Relaxed structures: BaTi on amorphous HfO2

The learned potential PET-MAD made the oxide and the electrode by melting and quenching. DFT then relaxed the atoms toward forces of 0.1 eV/Å.

A periodic stack of oxide and electrode (Ba15Hf42O84Ti15), relaxed in r2SCAN:
156
Lattice="10.5 0 0 0 10.5 0 0 0 26.3521" pbc="T T T"
Hf 9.348 0.517 0
O 4.3 1.128 0.065
O 0.53 9.636 0.184
Hf 4.413 5.357 0.342
Hf 5.917 0.011 0.534
O 7.559 9.08 0.903
O 1.811 1.959 1.05
O 9.32 2.465 1.082
Hf 7.365 6.911 1.051
O 0.73 7.375 1.32
O 1.081 4.417 1.722
O 6.157 5.375 1.661
O 9.394 0.023 1.95
O 3.997 4.014 1.872
O 3.812 6.613 1.906
O 5.13 9.332 1.896
O 2.461 9.682 1.928
O 6.641 0.964 2.276
O 8.997 6.197 2.346
Hf 0.551 9.226 2.286
Hf 2.458 3.065 2.651
Hf 0.427 5.976 2.761
Hf 3.735 8.436 2.949
O 7.001 7.581 2.954
Hf 7.52 9.538 3.047
Hf 9.52 1.748 3.136
Hf 4.939 5.278 3.312
O 9.517 8.492 3.528
O 3.414 1.545 3.675
O 1.654 7.548 3.682
O 0.729 2.721 3.828
O 0.554 0.126 3.901
Hf 5.423 1.442 3.864
O 5.722 3.414 3.9
O 3.005 4.543 4.218
O 8.468 0.41 4.331
O 8.522 3.102 4.254
Hf 8.379 6.793 4.319
O 4.61 7.083 4.37
O 5.891 10.017 4.371
O 10.056 5.454 4.562
O 6.67 5.62 4.619
O 3.094 9.477 4.749
O 7.831 8.548 5.249
Hf 1.985 0.856 5.26
Hf 9.78 9.68 5.492
Hf 10.192 3.529 5.558
Hf 6.917 3.741 5.603
Hf 1.987 8.011 5.647
O 6.195 1.697 5.827
O 10.478 7.773 5.983
O 0.13 1.607 6.082
Hf 2.95 4.406 6.221
Hf 5.362 6.694 6.227
O 2.967 2.347 6.298
Hf 6.718 10.057 6.257
O 1.282 9.829 6.433
O 5.08 4.543 6.475
O 3.187 6.578 6.532
O 1.027 4.476 6.75
O 8.626 3.684 6.821
O 5.695 8.486 7.037
O 8.572 10.188 7.045
Ba 9.57 6.14 7.762
Ba 4.708 2.297 8.38
Ba 9.432 1.504 8.523
Ba 6.699 8.458 9.686
Ba 2.357 8.768 10.365
Ba 1.71 4.536 10.539
Ti 4.548 5.984 11.473
Ba 6.088 1.76 12.779
Ti 4.933 8.148 12.839
Ti 2.455 6.711 13.228
Ba 9.573 8.729 13.204
Ba 1.268 1.503 13.371
Ti 3.819 4.272 13.445
Ti 6.119 5.867 13.552
Ti 3.362 9.304 14.142
Ba 9.55 5.005 14.154
Ti 4.2 6.654 15.228
Ti 3.616 2.17 15.6
Ti 5.282 4.069 15.616
Ti 2.399 4.699 15.591
Ti 1.681 7.87 15.554
Ba 6.526 9.357 15.792
Ti 2.408 10.146 16.431
Ba 9.629 1.804 17.274
Ti 5.482 1.723 17.618
O 7.155 0.648 17.765
Ti 3.799 3.872 17.939
Ti 2.515 1.667 18.018
Ba 6.763 5.487 18.433
Ba 9.759 8.269 18.496
Ba 4.123 8.897 19.188
O 9.342 0.247 19.624
Hf 7.21 0.338 19.757
O 7.055 8.838 19.782
O 3.79 4.411 20.076
O 0.737 5.004 20.146
Hf 5.117 2.485 20.313
Hf 1.955 3.394 20.268
O 8.355 6.475 20.28
O 5.436 6.83 20.39
Hf 0.594 0.5 20.533
O 7.209 2.041 20.853
O 5.316 0.284 21.039
O 2.338 9.952 21.123
O 3.313 2.115 21.349
O 6.103 4.248 21.27
Hf 10.008 5.907 21.31
O 0.576 2.309 21.44
Hf 7.049 7.611 21.404
O 0.13 7.992 21.351
Hf 4.606 5.536 21.689
O 2.834 6.39 22.242
Hf 2.015 8.223 22.182
O 9.233 4.245 22.26
Hf 3.837 0.458 22.361
Hf 7.498 3.368 22.394
O 7.663 9.377 22.431
O 10.457 0.093 22.562
O 8.556 6.918 22.861
O 5.616 6.967 22.975
O 3.787 8.975 22.972
O 0.499 5.902 23.117
O 8.392 1.763 23.285
Hf 10.413 2.013 23.333
Hf 9.588 8.721 23.339
O 4.043 4.231 23.351
O 5.554 1.666 23.461
Hf 7.102 0.269 23.787
Hf 2.225 5.093 23.916
O 1.132 8.582 23.866
O 1.341 3.321 23.978
O 2.986 1.066 24.24
O 7.388 4.314 24.172
Hf 9.31 5.58 24.388
Hf 4.674 7.959 24.569
O 8.784 9.985 24.699
Hf 4.268 2.663 24.768
O 9.558 3.507 25.038
O 5.834 9.616 24.957
O 9.74 7.513 25.06
O 3.179 6.514 25.16
O 0.43 1.346 25.331
O 0.76 5.487 25.543
Hf 1.226 7.629 25.75
O 3.032 8.934 25.698
O 2.942 3.976 25.765
O 7.383 1.308 25.859
O 5.601 3.684 25.944
Hf 7.655 3.552 26.023
O 5.718 6.914 26.014
Hf 2.374 0.284 26.13
Hf 0.815 3.418 26.183
O 8.305 5.461 26.262

A periodic stack of oxide and electrode (Ba15Hf42O84Ti15), relaxed in r2SCAN:
156
Lattice="10.5 0 0 0 10.5 0 0 0 26.388" pbc="T T T"
Hf 5.289 3.324 0.102
O 6.746 8.832 0.055
Hf 7.367 0.308 0.212
O 4.517 1.342 0.311
O 9.35 7.872 0.271
O 7.077 2.241 0.717
Hf 2.671 7.514 0.72
O 0.998 5.867 0.924
O 9.201 10.232 1.099
O 3.767 9.285 1.175
O 3.767 3.414 1.505
O 2.159 1.043 1.741
O 9.564 3.332 1.734
Hf 5.465 8.406 1.723
Hf 0.013 1.378 1.821
O 6.809 6.807 1.796
O 6.003 4.2 1.931
O 4.01 6.697 2.046
O 6.316 10.294 2.042
O 1.475 8.341 2.171
Hf 9.902 8.405 2.231
Hf 4 1.472 2.305
Hf 0.139 4.893 2.505
Hf 7.505 3.034 2.649
O 9.342 6.393 2.605
Hf 4.227 4.905 2.856
O 0.189 10.368 3.201
O 8.643 1.371 3.302
O 2.141 5.069 3.331
O 8.274 8.628 3.353
O 0.663 2.505 3.568
O 6.04 1.814 3.652
Hf 7.444 6.615 3.775
O 3.661 0.1 3.863
O 8.033 4.553 3.925
O 5.841 8.301 3.861
Hf 1.933 9.462 3.868
Hf 7.314 10.367 3.874
O 3.605 2.779 4.016
O 0.343 7.87 4.259
O 5.484 5.488 4.352
O 0.2 4.904 4.828
O 3.039 7.979 4.799
Hf 1.909 3.472 4.907
Hf 10.241 1.152 5.008
Hf 1.625 6.508 5.127
Hf 4.659 1.353 5.357
O 8.48 6.916 5.517
O 8.802 10.202 5.458
O 6.164 10.424 5.526
Hf 4.793 8.683 5.612
O 0.928 9.981 5.601
Hf 8.829 4.456 5.917
O 9.018 2.509 5.962
O 2.878 5.05 5.953
Hf 9.789 8.458 6.024
O 1.31 2.054 6.088
Hf 5.037 4.95 6.328
O 4.809 2.913 6.513
O 3.873 10.337 6.493
O 7.005 4.711 6.647
O 5.197 7.105 6.646
O 0.832 7.234 6.747
Ba 7.648 0.97 7.777
Ba 1.916 0.408 8.065
Ba 7.204 6.585 8.528
Ba 1.381 6.008 8.854
Ba 4.576 3.368 10.976
Ba 9.528 8.855 11.159
Ba 4.288 8.459 11.525
Ba 9.54 3.547 11.755
Ti 5.495 5.801 13.508
Ba 6.972 0.376 13.896
Ti 2.971 5.68 13.919
Ba 1.858 0.449 14.111
Ti 4.445 3.144 14.34
Ti 7.062 4.234 14.807
Ba 10.044 6.655 14.849
Ti 4.282 7.636 15.229
Ti 1.968 4 15.508
Ti 6.662 7.06 15.633
Ti 4.676 5.004 16.089
Ti 2.484 6.406 16.59
Ti 6.095 2.767 16.676
Ti 3.381 2.709 16.947
Ba 9.804 2.64 17.284
Ti 7.216 5.199 17.323
Ba 4.867 10.323 17.29
Ti 4.994 6.851 17.983
Ba 8.444 8.418 18.632
Ti 2.251 4.541 18.774
Ti 4.86 3.948 18.907
Ba 2.012 8.75 19.405
O 6.603 10.156 19.445
O 8.964 1.753 19.567
O 1.311 3.073 19.822
Hf 6.991 1.706 19.864
O 4.546 7.805 20.075
O 3.784 0.018 20.239
O 5.047 2.469 20.258
Hf 7.591 5.108 20.271
Hf 2.976 1.923 20.353
O 1.798 6.059 20.465
O 5.551 4.976 20.615
O 7.5 7.046 20.74
O 0.969 0.622 20.793
O 9.683 4.567 20.795
Hf 3.8 6.039 20.839
Hf 5.395 9.554 20.869
Hf 10.247 2.452 20.966
O 7.36 3.218 21.336
O 9.854 7.995 21.34
Hf 0.175 6.061 21.694
O 6.386 0.816 21.779
Hf 5.343 3.464 22.101
O 1.802 8.624 22.114
Hf 0.086 9.817 22.123
O 9.336 1.026 22.304
O 3.504 2.464 22.269
Hf 7.972 7.67 22.6
O 6.234 8.834 22.599
O 0.844 2.725 22.701
O 3.776 4.957 22.678
O 8.892 5.885 22.965
O 6.181 5.242 23.076
O 1.198 5.399 23.252
Hf 7.554 1.273 23.396
O 4.152 7.548 23.435
O 8.937 9.205 23.513
Hf 2.443 3.62 23.647
O 6.309 2.839 23.912
O 0.81 10.357 23.928
O 8.851 2.928 23.982
Hf 2.309 8.325 23.99
Hf 7.769 4.563 24.121
Hf 4.766 5.874 24.449
O 6.977 7.243 24.447
O 0.3 7.656 24.358
Hf 0.097 1.944 24.451
Hf 5.511 8.87 24.564
O 3.676 9.767 24.65
O 2.382 1.873 24.737
O 6.406 0.205 24.763
O 8.842 0.675 25.108
O 3.963 4.132 25.141
O 0.778 3.771 25.157
Hf 0.476 5.757 25.259
O 2.489 6.582 25.272
Hf 10.072 9.399 25.344
O 8.948 5.446 25.621
O 6.399 5.008 25.73
Hf 2.664 0.453 26.041
O 4.813 7.367 26.028
O 1.609 9.057 26.009
O 0.55 0.976 26.275
Hf 7.593 6.799 26.337

A periodic stack of oxide and electrode (Ba15Hf42O84Ti15), relaxed in r2SCAN:
156
Lattice="10.5 0 0 0 10.5 0 0 0 25.2618" pbc="T T T"
O 6.524 0.832 -0.002
O 1.141 0.767 0.084
Hf 1.11 4.432 0.256
O 7.652 3.15 0.627
Hf 6.14 9.491 0.842
O 9.909 5.87 0.913
O 10.278 3.143 1.102
O 7.317 5.632 1.097
O 1.973 6.206 1.12
O 4.827 2.866 1.151
O 4.542 6.171 1.337
O 7.585 8.077 1.476
O 9.969 9.366 1.518
O 4.159 0.339 1.647
Hf 10.331 1.026 1.586
Hf 6.582 1.846 1.797
O 2.486 3.882 1.826
Hf 0.926 7.912 1.766
O 2.139 9.474 1.817
Hf 8.713 4.359 1.933
O 5.135 8.539 2.34
O 7.29 10.461 2.318
Hf 6.21 6.697 2.452
O 1.497 1.403 2.582
Hf 3.481 2.296 2.747
O 8.255 2.516 2.901
Hf 3.176 5.559 2.907
Hf 8.689 9.177 3.183
O 2.5 7.575 3.253
Hf 3.563 9.515 3.313
O 5.533 1.721 3.468
O 10.114 7.567 3.459
O 9.844 0.368 3.566
O 7.252 5.082 3.593
O 9.777 4.649 3.696
O 4.128 3.854 4.049
O 4.85 6.302 3.976
O 7.36 7.708 3.966
O 3.34 0.942 4.334
O 1.843 2.936 4.511
O 1.884 5.57 4.505
Hf 1.081 0.954 4.595
O 1.789 9.518 4.692
Hf 8.703 6.212 4.79
Hf 8.412 2.763 4.904
O 4.912 9.424 4.99
Hf 1.357 7.523 5.103
Hf 5.687 4.88 5.19
Hf 5.745 0.823 5.267
Hf 0.518 4.306 5.411
O 7.775 0.986 5.6
O 10.25 2.245 5.61
O 6.518 3.095 5.551
Hf 6.357 8.229 5.831
Hf 3.254 2.95 5.974
O 8.937 4.377 6.049
O 10.396 6.337 5.967
O 7.026 6.216 6.081
O 4.575 1.547 6.698
O 4.481 4.444 6.729
O 2.442 7.555 6.672
Ti 8.18 10.018 6.731
O 1.759 3.925 6.998
Ba 3.176 9.886 7.398
Ba 6.332 2.732 8.273
Ba 3.092 5.865 8.331
Ba 8.841 6.763 8.281
Ba 0.273 2.176 8.368
Ti 6.565 9.331 8.833
Ti 8.521 10.426 9.594
Ti 6.337 0.604 11.034
Ti 7.741 8.978 11.689
Ba 4.724 8.069 12.012
Ba 0.643 8.741 11.951
Ti 8.906 0.84 12.165
Ba 3.14 1.72 12.337
Ba 6.506 4.203 12.331
Ba 10.435 4.449 12.971
Ti 6.492 0.375 13.474
Ti 8.729 9.609 14.23
Ti 8.235 1.993 14.51
Ti 10.429 1.127 14.714
Ba 2.149 6.954 16.341
Ti 8.134 0.153 16.443
Ba 6.12 3.634 16.545
Ba 5.138 9.139 16.456
Ba 2.568 2.659 16.67
Ba 8.707 6.966 16.858
Ti 0.279 10.295 17.005
Ti 9.652 2.202 17.231
O 4.343 4.53 18.287
Ti 6.335 0.755 18.645
O 0.834 6.477 18.557
O 3.494 7.726 18.587
O 6.488 6.577 18.796
O 0.586 9.817 18.961
Ti 8.921 10.338 18.956
O 6.751 3.011 19.158
O 5.433 9.605 19.163
O 2.341 2.945 19.385
Hf 0.903 4.579 19.418
Hf 4.401 6.149 19.445
O 8.908 8.323 19.497
Hf 0.982 1.304 19.706
Hf 7.481 4.883 19.681
Hf 0.343 7.903 19.845
Hf 4.374 3.12 19.923
O 9.461 5.12 19.895
Hf 6.938 8.332 19.957
O 2.949 0.487 20.114
Hf 3.667 9.126 20.143
O 9.443 1.3 20.226
O 2.787 5.386 20.477
O 5.463 4.781 20.742
O 5.38 1.61 20.79
Hf 7.543 1.826 20.805
O 5.023 7.605 20.92
O 1.885 8.542 20.99
O 7.556 6.298 21.263
O 0.696 4.162 21.395
O 7.857 3.802 21.548
O 10.431 7.031 21.66
O 1.371 1.6 21.754
O 7.216 8.917 21.893
O 4.389 9.789 21.999
Hf 3.327 1.052 22.117
O 3.61 3.188 22.127
Hf 9.559 5.177 22.137
Hf 2.275 4.849 22.474
O 10.239 10.019 22.463
O 7.526 0.927 22.623
Hf 6.417 5.166 22.571
Hf 5.508 8.411 22.87
O 2.632 6.882 22.996
Hf 1.06 8.347 22.99
Hf 8.53 9.734 23.346
O 2.15 10.148 23.266
O 9.546 2.959 23.358
Hf 0.431 1.476 23.524
O 5.27 6.491 23.542
O 6.012 3.453 23.67
O 0.563 5.307 23.679
O 8.132 5.574 23.684
Hf 7.8 2.301 24.107
O 9.69 8.105 24.094
O 3.907 1.182 24.151
O 1.784 2.98 24.158
O 3.236 4.867 24.442
O 7.028 8.608 24.391
Hf 4.216 3.08 24.533
O 9.161 0.757 24.705
O 4.465 8.78 24.783
Hf 3.462 6.841 24.929
O 1.817 8.265 24.988
Hf 8.45 6.908 25.183
Hf 2.844 10.175 25.257

A periodic stack of oxide and electrode (Ba15Hf42O84Ti15), relaxed in r2SCAN:
156
Lattice="10.5 0 0 0 10.5 0 0 0 25.6512" pbc="T T T"
O 9.385 9.047 0.002
O 4.582 10.447 0.139
Hf 3.149 1.636 0.328
Hf 7.749 6.946 0.322
Hf 3.698 6.566 0.419
O 1.055 1.175 0.48
O 10.479 4.513 0.495
O 7.146 0.034 0.899
O 8.911 2.704 1.011
O 5.658 7.098 1.052
O 4.605 4.934 1.245
O 7.33 5.043 1.225
O 5.934 2.583 1.414
O 1.962 6.153 1.445
O 3.55 8.367 1.388
O 9.582 6.726 1.496
Hf 5.609 9.111 1.474
O 0.951 9.264 1.668
O 3.021 3.104 1.961
O 7.538 8.249 1.977
Hf 7.58 1.576 2.091
Hf 9.484 8.888 2.119
O 3.394 0.737 2.222
Hf 9.178 4.522 2.165
Hf 2.648 9.475 2.716
Hf 2.367 4.787 2.913
O 8.985 0.123 2.989
Hf 5.934 5.54 2.958
O 0.405 4.05 3.192
Hf 4.323 2.263 3.438
O 3.969 6.11 3.352
O 4.98 9.19 3.372
O 8.484 2.969 3.462
O 7.999 5.7 3.524
O 6.317 1.264 3.68
O 5.748 3.829 3.996
O 9.818 8.227 4.03
O 2.35 8.542 4.479
O 3.013 3.575 4.588
O 1.718 5.888 4.611
O 6.026 6.821 4.634
O 0.663 0.883 4.683
Hf 10.259 2.732 4.675
O 3.987 0.89 4.797
Hf 8.064 7.183 4.92
Hf 4.091 7.415 4.993
Hf 9.524 10.219 5.022
Hf 5.775 10.302 5.146
O 7.621 9.234 5.237
Hf 7.246 2.838 5.258
Hf 0.63 7.334 5.508
O 8.794 1.466 5.631
Hf 2.305 4.66 6.167
O 4.66 8.977 6.159
O 0.53 3.6 6.304
O 6.295 1.313 6.352
O 3.737 6.1 6.437
O 0.063 9.115 6.433
Ba 2.421 0.16 6.572
Hf 9.277 4.874 6.776
O 7.986 6.532 6.839
O 7.408 3.891 6.961
O 0.674 6.087 7.074
Ba 5.781 5.711 8.045
Ba 9.406 7.974 8.632
Ba 7.271 1.791 8.653
Ba 1.26 4.472 9.791
Ba 0.611 0.468 10.855
Ti 9.054 5.59 11.609
Ba 4.64 8.732 11.843
Ti 0.633 7.034 11.982
Ti 8.377 2.957 12.242
Ti 8.759 8.287 12.237
Ba 4.858 3.042 12.267
Ti 7.72 0.127 12.491
Ti 0.24 4.254 13.242
Ti 7.11 5.798 13.151
Ti 0.629 9.004 13.567
Ti 9.858 1.427 13.755
Ti 9.545 6.75 14.132
Ba 3.175 6.056 14.246
Ti 6.983 8.385 14.323
Ti 7.33 1.465 14.559
Ti 8.691 3.824 14.755
Ba 2.559 0.907 14.97
Ti 8.985 9.696 14.989
Ti 9.288 1.459 16.48
Ba 8.638 6.939 17.138
Ba 5.595 4.08 17.228
Ba 2.163 7.978 17.153
Ba 1.239 3.755 17.471
Ba 6.264 10.423 17.596
O 8.696 1.316 18.443
Hf 10.16 10.235 18.744
O 0.131 8.267 18.782
O 7.881 4.307 18.963
O 5.869 2.127 19.502
O 3.183 3.612 19.461
O 3.044 7.494 19.613
O 5.315 5.556 19.655
Hf 7.889 2.498 19.837
O 0.932 5.217 19.802
O 5.949 8.934 19.788
O 8.308 7.179 19.904
O 3.371 0.167 20.182
Hf 3.373 5.547 20.198
Hf 7.128 5.508 20.344
Hf 10.383 6.875 20.264
O 8.746 9.86 20.256
Hf 4.103 2.149 20.383
O 0.625 0.329 20.511
Hf 4.154 8.783 20.657
O 9.739 2.52 20.828
Hf 7.389 8.636 21.16
Hf 0.47 3.934 21.494
O 9.464 5.398 21.529
O 7.529 1.391 21.621
O 7.227 3.962 21.631
Hf 9.453 0.503 21.796
O 0.772 7.593 21.791
O 4.571 3.5 21.928
O 4.127 6.812 21.872
Hf 2.111 0.471 21.97
O 1.978 2.53 22.015
O 2.212 5.17 22.041
O 7.134 6.697 22.108
O 4.364 1.026 22.303
O 5.615 8.868 22.346
O 2.992 9.14 22.35
Hf 6.128 2.304 22.783
O 8.374 9.495 22.752
Hf 2.29 7.235 23.001
O 0.49 10.309 22.97
Hf 8.365 4.933 23.253
O 10.051 3.712 23.421
Hf 5.589 6.984 23.44
Hf 3.146 3.972 23.519
Hf 4.504 10.032 23.828
O 6.296 0.617 23.906
O 7.248 3.319 24.139
O 2.616 0.362 24.248
O 4.543 5.312 24.293
O 4.016 7.921 24.388
O 9.436 0.982 24.455
O 6.862 5.747 24.51
O 2.139 5.766 24.509
O 9.261 6.334 24.502
O 4.521 2.721 24.644
O 1.271 8.106 24.639
Hf 7.867 10.143 24.645
O 1.971 3.052 24.824
O 6.744 8.376 24.774
Hf 0.649 10.026 24.99
Hf 10.435 2.697 25.242
Hf 5.884 4.011 25.61
Hf 0.47 6.422 25.631

A periodic stack of oxide and electrode (Ba15Hf42O84Ti15), relaxed in r2SCAN:
156
Lattice="10.5 0 0 0 10.5 0 0 0 25.6191" pbc="T T T"
Hf 6.143 3.922 0.014
Hf 2.417 4.877 0.037
Hf 7.988 0.948 0.227
O 8.021 5.063 0.214
Hf 1.468 1.296 0.305
Hf 0.087 8.448 0.572
O 9.747 2.023 0.75
O 6.574 10.167 1.062
O 9.076 9.882 1.154
O 1.279 9.968 1.194
O 6.416 2.13 1.311
O 7.055 7.222 1.404
O 1.62 7.385 1.541
O 10.049 4.66 1.624
O 4.052 10.073 1.715
O 6.091 4.811 1.896
O 9.521 7.27 1.865
O 2.377 4.936 2.081
O 1.518 2.189 2.22
Hf 8.195 5.522 2.218
Hf 7.807 8.816 2.305
Hf 5.56 0.701 2.605
Hf 10.038 2.778 2.742
Hf 2.582 8.886 2.661
O 4.319 2.314 2.938
O 8.135 3.579 3.006
Hf 0.662 6.096 2.984
Hf 2.669 3.385 3.518
Hf 6.004 3.573 3.455
O 6.43 9.657 3.556
O 3.827 7.812 3.7
O 0.587 4.087 3.865
O 0.886 7.987 3.942
O 2.033 10.328 3.933
O 9.138 5.963 3.975
O 9.663 1.31 4.06
O 8.833 9.005 4.063
O 6.535 1.721 4.167
Hf 0.087 9.992 4.382
O 4.43 4.244 4.639
O 6.666 7.176 4.75
O 6.948 4.312 5.215
O 2.146 2.724 5.315
Hf 4.67 7.458 5.455
Hf 7.273 9.157 5.49
Hf 7.864 2.157 5.69
Hf 8.121 6.024 5.75
Hf 0.752 4.094 6.05
Hf 1.209 7.361 6.01
O 5.341 9.218 6.068
O 0.536 9.494 6.193
O 8.104 0.291 6.341
Ba 2.997 0.374 6.286
O 9.425 3.203 6.312
O 10.134 5.986 6.371
Hf 5.177 4.16 6.547
O 2.998 7.934 6.554
O 8.091 7.852 6.808
O 5.253 6.093 6.946
O 6.413 2.547 7.058
O 3.827 3.379 7.819
Ti 10.392 6.035 8.348
Ba 9.683 9.669 8.332
Ti 2.176 4.044 8.528
Ba 9.192 3.264 9.024
Ba 6.79 6.908 9.081
Ba 5.21 1.651 9.197
Ba 2.86 7.298 9.213
Ti 10.157 7.193 11.192
Ba 1.537 0.196 12.264
Ba 1.034 4.269 12.334
Ba 7.677 9.936 12.321
Ba 6.454 3.599 12.559
Ti 0.131 7.792 13.156
Ti 8.36 6.321 13.348
Ba 4.208 7.168 13.535
Ti 8.552 3.672 14.886
Ti 9.221 0.711 15.075
Ti 8.728 8.426 15.151
Ti 10.023 5.932 15.276
Ti 0.757 9.037 15.886
Ti 7.421 6.104 16.024
Ba 1.283 2.564 16.353
Ba 5.263 3.438 16.589
Ba 5.536 9.662 16.728
Ti 8.876 4.357 17.338
Ti 7.91 1.718 17.372
Ti 9.702 7.223 17.481
Ti 9.619 10.04 17.465
Ba 2.597 6.563 17.775
O 6.854 5.36 17.919
O 2.482 1.858 18.72
Hf 1.958 10.387 18.662
O 8.844 8.472 18.931
Hf 7.015 7.326 18.979
O 4.944 7.409 19.068
O 7.437 1.762 19.293
O 9.136 4.133 19.32
O 0.204 6.599 19.301
O 5.095 3.057 19.427
O 0.01 10.329 19.41
O 4.024 10.322 19.367
Hf 7.073 3.947 19.472
O 6.523 9.584 19.451
O 2.137 8.584 19.711
Hf 5.581 1.014 19.981
Hf 0.348 4.694 20.025
Hf 8.376 10.473 19.997
O 2.689 4.901 20.142
Hf 0.071 8.387 20.177
Hf 3.105 2.899 20.305
O 7.154 5.907 20.441
Hf 4.114 8.582 20.393
O 1.037 2.893 20.802
O 8.574 8.931 21.425
O 9.3 1.159 21.526
O 4.326 1.706 21.53
O 7.572 3.553 21.486
O 6.867 0.628 21.616
O 1.873 0.218 21.716
O 0.716 5.606 21.94
O 4.833 5.848 22.018
O 5.264 8.97 22.02
Hf 2.768 5.528 22.124
O 3.055 7.706 22.055
O 0.442 8.268 22.134
Hf 0.514 1.624 22.27
Hf 6.774 5.268 22.365
O 2.919 3.555 22.566
Hf 7.857 2.105 22.831
Hf 7.171 9.366 22.76
O 6.914 7.288 22.91
Hf 1.864 9.314 23.163
O 9.799 2.855 23.387
O 5.963 3.443 23.381
Hf 10.295 6.751 23.409
Hf 4.28 2.347 23.534
O 8.603 5.522 23.481
Hf 4.714 7.399 23.461
O 8.179 0.246 23.996
O 0.834 0.458 24.105
O 5.687 0.913 24.166
O 3.139 6.058 24.152
O 3.559 8.974 24.297
O 5.825 5.749 24.546
O 1.055 8.04 24.511
O 9.074 7.966 24.656
O 6.05 8.593 24.688
O 7.802 2.785 24.862
O 0.484 5.528 24.85
O 3.285 1.137 25.02
Hf 7.417 6.915 25.006
Hf 9.716 3.918 25.132
O 1.313 3.254 25.272
O 4.122 3.693 25.343
Hf 4.771 10.127 25.363

A periodic stack of oxide and electrode (Ba15Hf42O84Ti15), relaxed in r2SCAN:
156
Lattice="10.5 0 0 0 10.5 0 0 0 25.6986" pbc="T T T"
O 3.566 3.99 0.203
Hf 7.947 5.764 0.164
Hf 2.592 2.172 0.305
O 1.08 6.235 0.278
Hf 5.031 0.046 0.716
Hf 5.948 3.121 0.698
O 7.931 3.744 0.778
O 0.99 8.807 0.754
Hf 5.326 7.165 0.914
O 3.862 8.869 0.971
O 6.425 9.013 1.126
O 8.971 8.418 1.194
O 3.465 6.456 1.268
O 4.349 1.91 1.431
O 1.687 0.847 1.5
Hf 9.949 3.69 1.45
O 9.462 5.633 1.5
Hf 10.33 10.242 1.704
O 1.556 3.448 1.847
O 7.005 6.469 1.972
Hf 0.152 7.287 2.064
O 5.218 4.464 2.226
Hf 3.226 4.731 2.273
O 9.948 1.909 2.416
O 5.169 0.005 2.729
O 6.674 2.466 2.738
O 8.328 10.359 2.741
Hf 7.483 8.449 2.899
O 1.94 7.981 3.121
O 5.304 7.871 3.333
Hf 3.712 9.147 3.301
Hf 1.55 1.776 3.412
Hf 6.827 4.684 3.475
O 0.751 5.677 3.528
Hf 8.308 1.62 3.717
O 9.15 7.539 3.673
O 0.483 10.443 3.733
O 3.257 3.076 3.78
O 8.748 3.854 3.777
O 2.983 0.477 4.043
Hf 4.941 1.649 3.954
O 3.505 5.651 4.05
O 6.973 6.203 4.742
Hf 2.029 6.894 4.816
O 0.628 2.674 4.923
O 5.675 3.806 4.886
O 7.21 8.809 4.906
O 6.687 1.212 4.985
Hf 10.486 4.514 4.986
O 3.446 8.337 5.357
O 9.079 0.838 5.483
Hf 3.781 4.157 5.589
Hf 5.537 7.554 5.579
O 0.414 7.861 5.639
Hf 0.122 9.919 5.618
Hf 8.709 7.346 5.715
O 4.149 1.879 6.016
O 1.76 5.105 5.972
O 9.275 5.466 6.228
Hf 3.738 10.408 6.154
Hf 7.427 10.39 6.319
O 4.582 5.929 6.449
O 1.663 0.023 6.596
O 9.015 9.143 6.739
O 5.465 9.489 6.802
O 7.046 7.242 7.023
Ba 6.945 4.702 7.321
Ba 2.635 5.88 8.513
Ba 1.562 1.692 8.618
Ba 5.073 1.803 8.843
Ba 6.278 8.469 9.244
Ba 8.448 1.306 10.871
Ba 0.554 8.5 11.283
Ti 3.383 3.178 11.818
Ti 4.137 6.025 11.788
Ti 4.055 8.725 11.927
Ti 5.063 0.825 12.124
Ba 7.736 6.101 12.126
Ti 5.744 3.54 12.38
Ti 2.262 0.821 12.623
Ba 0.385 3.837 12.995
Ti 6.565 9.408 13.268
Ti 2.572 7.2 13.718
Ti 7.088 1.521 13.851
Ti 3.914 4.781 14.082
Ti 5.153 7.316 14.07
Ti 9.546 0.065 14.183
Ti 4.262 2.11 14.177
Ti 3.881 9.806 14.224
Ti 1.03 9.69 14.6
Ba 9.367 7.2 15.559
Ba 1.73 2.197 16.474
Ba 6.704 4.044 16.556
Ba 6.104 10.12 16.889
Ba 3.091 7.062 16.974
Ba 9.943 9.918 18.468
O 9.765 7.165 18.731
O 6.7 4.958 18.938
Hf 7.654 6.801 19.007
O 7.3 8.847 18.963
O 1.647 1.422 19.155
O 9.08 2.252 19.487
O 4.624 10.315 19.483
O 0.998 4.38 19.833
O 5.939 7.002 20.199
Hf 3.351 1.088 20.338
Hf 0.377 2.568 20.254
O 4.116 3.634 20.328
Hf 0.221 6.307 20.308
Hf 5.992 9.147 20.498
Hf 5.752 4.932 20.723
O 8.715 5.883 20.657
O 9.139 0.055 20.825
O 2.305 6.435 20.786
Hf 8.032 1.709 21.174
O 2.389 10.05 21.287
O 6.404 0.554 21.413
O 7.098 3.571 21.428
O 0.375 8.077 21.373
Hf 2.617 4.43 21.466
O 1.932 2.384 21.595
O 4.593 8.377 21.969
O 7.426 8.582 21.953
O 9.621 2.842 22.114
Hf 2.541 8.094 22.057
O 0.182 5.271 22.192
O 4.305 5.317 22.226
Hf 9.469 9.204 22.235
O 4.127 1.223 22.285
Hf 8.569 4.809 22.316
O 6.773 5.829 22.653
O 0.193 0.205 22.988
Hf 2.403 0.56 23.2
O 7.931 1.368 23.315
Hf 6.1 7.689 23.25
Hf 5.833 1.124 23.494
O 2.432 4.313 23.56
O 1.811 6.926 23.613
O 2.561 9.197 23.852
Hf 9.87 1.675 24.072
O 9.091 8.7 24.073
O 5.507 3.083 24.201
Hf 4.419 4.835 24.204
Hf 0.729 5.295 24.192
O 9.083 5.486 24.187
O 6.081 9.684 24.197
O 1.439 1.788 24.43
O 4.462 6.978 24.587
O 3.826 0.868 24.843
O 7.02 7.41 25.077
O 10.389 3.482 25.229
Hf 7.958 9.481 25.423
Hf 2.394 7.787 25.475
O 5.962 5.167 25.621
O 9.392 0.533 25.663
O 6.536 1.183 25.684
